Relaxed crystal structures

Tb3ONSe2 (C2/m), relaxed in r2SCAN:
{"group": "C2/m", "cell": {"a": 15.551, "b": 3.913, "c": 9.751, "beta": 98.19}, "sites": [["Tb", "4i", 0.0476, 0, 0.2586], ["Tb", "4i", 0.1944, 0, 0.6751], ["Tb", "4i", 0.3926, 0, 0.0555], ["O", "4i", 0.4627, 0, 0.8622], ["N", "4i", 0.0952, 0, 0.8109], ["Se", "4i", 0.214, 0, 0.1496], ["Se", "4i", 0.3701, 0, 0.5289]]}

Th2N2Se (P-3m1), relaxed in r2SCAN:
{"group": "P-3m1", "cell": {"a": 4.04, "c": 7.194}, "sites": [["Th", "2d", "1/3", "2/3", 0.2966], ["N", "2d", "1/3", "2/3", 0.6259], ["Se", "1a", 0, 0, 0]]}

CaTh2N2Se2 (R-3m), relaxed in r2SCAN:
{"group": "R-3m", "cell": {"a": 4.071, "c": 31.908}, "sites": [["Ca", "3a", 0, 0, 0], ["Th", "6c", 0, 0, 0.2122], ["N", "6c", 0, 0, 0.1384], ["Se", "6c", 0, 0, 0.3878]]}

ZrNSe (P-3m1), relaxed in r2SCAN:
{"group": "P-3m1", "cell": {"a": 3.696, "c": 8.749}, "sites": [["Zr", "2d", "1/3", "2/3", 0.1487], ["N", "2d", "1/3", "2/3", 0.8995], ["Se", "2c", 0, 0, 0.3655]]}

Tb4N2Se3 (C2/m), relaxed in r2SCAN:
{"group": "C2/m", "cell": {"a": 13.345, "b": 3.937, "c": 10.436, "beta": 130.58}, "sites": [["Tb", "4i", 0.1163, 0, 0.3597], ["Tb", "4i", 0.7093, 0, 0.1516], ["N", "4i", 0.7141, 0, 0.3622], ["Se", "4i", 0.3939, 0, 0.228], ["Se", "2a", 0, 0, 0]]}

HgZr2N2Se2 (P-3m1), relaxed in r2SCAN:
{"group": "P-3m1", "cell": {"a": 3.722, "c": 11.223}, "sites": [["Hg", "1b", 0, 0, 0.5], ["Zr", "2d", "1/3", "2/3", 0.1152], ["N", "2d", "1/3", "2/3", 0.9227], ["Se", "2c", 0, 0, 0.2834]]}

HfZrN2Se (P-3m1), relaxed in r2SCAN:
{"group": "P-3m1", "cell": {"a": 3.634, "c": 13.222}, "sites": [["Zr", "2d", "1/3", "2/3", 0.0989], ["Hf", "2d", "1/3", "2/3", 0.4027], ["N", "2d", "1/3", "2/3", 0.5656], ["N", "2d", "1/3", "2/3", 0.9339], ["Se", "2c", 0, 0, 0.2516]]}

HfZrN2Se (P-6m2), relaxed in r2SCAN:
{"group": "P-6m2", "cell": {"a": 3.634, "c": 26.445}, "sites": [["Zr", "2h", "1/3", "2/3", 0.0763], ["Zr", "2i", "2/3", "1/3", 0.1753], ["Hf", "2i", "2/3", "1/3", 0.3271], ["Hf", "2h", "1/3", "2/3", 0.4244], ["N", "2h", "1/3", "2/3", 0.1589], ["N", "2i", "2/3", "1/3", 0.0927], ["N", "2i", "2/3", "1/3", 0.4086], ["N", "2h", "1/3", "2/3", 0.343], ["Se", "1a", 0, 0, 0], ["Se", "2g", 0, 0, 0.2516], ["Se", "1b", 0, 0, 0.5]]}

HfZrN2Se (P-3m1), relaxed in r2SCAN:
{"group": "P-3m1", "cell": {"a": 3.634, "c": 52.894}, "sites": [["Zr", "2d", "1/3", "2/3", 0.0248], ["Zr", "2d", "1/3", "2/3", 0.101], ["Zr", "2d", "1/3", "2/3", 0.5247], ["Zr", "2d", "1/3", "2/3", 0.8495], ["Hf", "2d", "1/3", "2/3", 0.2751], ["Hf", "2d", "1/3", "2/3", 0.3507], ["Hf", "2d", "1/3", "2/3", 0.6007], ["Hf", "2d", "1/3", "2/3", 0.7735], ["N", "2d", "1/3", "2/3", 0.9835], ["N", "2d", "1/3", "2/3", 0.1423], ["N", "2d", "1/3", "2/3", 0.2344], ["N", "2d", "1/3", "2/3", 0.3914], ["N", "2d", "1/3", "2/3", 0.4835], ["N", "2d", "1/3", "2/3", 0.6414], ["N", "2d", "1/3", "2/3", 0.7328], ["N", "2d", "1/3", "2/3", 0.8907], ["Se", "2c", 0, 0, 0.0629], ["Se", "2c", 0, 0, 0.1887], ["Se", "2c", 0, 0, 0.3129], ["Se", "2c", 0, 0, 0.4371]]}

HfZrN2Se (P-3m1), relaxed in r2SCAN:
{"group": "P-3m1", "cell": {"a": 3.634, "c": 26.444}, "sites": [["Zr", "2d", "1/3", "2/3", 0.0495], ["Zr", "2d", "1/3", "2/3", 0.2021], ["Hf", "2d", "1/3", "2/3", 0.5487], ["Hf", "2d", "1/3", "2/3", 0.6998], ["N", "2d", "1/3", "2/3", 0.9669], ["N", "2d", "1/3", "2/3", 0.2846], ["N", "2d", "1/3", "2/3", 0.4672], ["N", "2d", "1/3", "2/3", 0.7813], ["Se", "2c", 0, 0, 0.1258], ["Se", "2c", 0, 0, 0.3758]]}
